Relaxed crystal structures

CoTeO3 (Pnma), relaxed in r2SCAN+U+rVV10:
{"group": "Pnma", "cell": {"a": 5.997, "b": 7.493, "c": 5.324}, "sites": [["Co", "4b", 0, 0, 0.5], ["Te", "4c", -0.0134, 0.25, 0.9859], ["O", "4c", 0.0505, 0.25, 0.3369], ["O", "8d", 0.1825, 0.0642, 0.8653]]}

CoTeO4 (P21/c), relaxed in r2SCAN+U+rVV10:
{"group": "P2_1/c", "cell": {"a": 6.2, "b": 4.654, "c": 5.559, "beta": 123.88}, "sites": [["Co", "2a", 0, 0, 0], ["Te", "2b", 0.5, 0, 0], ["O", "4e", 0.1768, 0.3177, 0.3117], ["O", "4e", 0.6471, 0.2751, 0.3244]]}

CoO (P63/mmc), relaxed in r2SCAN+U+rVV10:
{"group": "P6_3/mmc", "cell": {"a": 2.939, "c": 5.143}, "sites": [["Co", "2a", 0, 0, 0], ["O", "2c", "1/3", "2/3", 0.25]]}

CoO2 (Pnnm), relaxed in r2SCAN+U+rVV10:
{"group": "Pnnm", "cell": {"a": 3.933, "b": 4.484, "c": 2.818}, "sites": [["Co", "2a", 0, 0, 0], ["O", "4g", 0.2395, 0.3554, 0]]}

CoTeO4 (Pnc2), relaxed in r2SCAN+U+rVV10:
{"group": "Pnc2", "cell": {"a": 5.182, "b": 4.567, "c": 5.572}, "sites": [["Co", "2a", 0, 0, 0.175], ["Te", "2b", 0.5, 0, 0.8644], ["O", "4c", 0.1912, 0.2926, 0.3945], ["O", "4c", 0.3428, 0.7431, 0.6266]]}

CoTeO4 (I41md), relaxed in r2SCAN+U+rVV10:
{"group": "I4_1md", "cell": {"a": 6.523, "c": 6.23}, "sites": [["Co", "4a", 0, 0, 0], ["Te", "4a", 0, 0, 0.5264], ["O", "8b", 0, 0.3027, 0.9937], ["O", "8b", 0, 0.3103, 0.5261]]}

Co2TeO6 (P42/mnm), relaxed in r2SCAN+U+rVV10:
{"group": "P4_2/mnm", "cell": {"a": 4.412, "c": 8.796}, "sites": [["Te", "2a", 0, 0, 0], ["Co", "4e", 0, 0, 0.3338], ["O", "4f", 0.3091, 0.3091, 0], ["O", "8j", 0.3039, 0.3039, 0.3317]]}
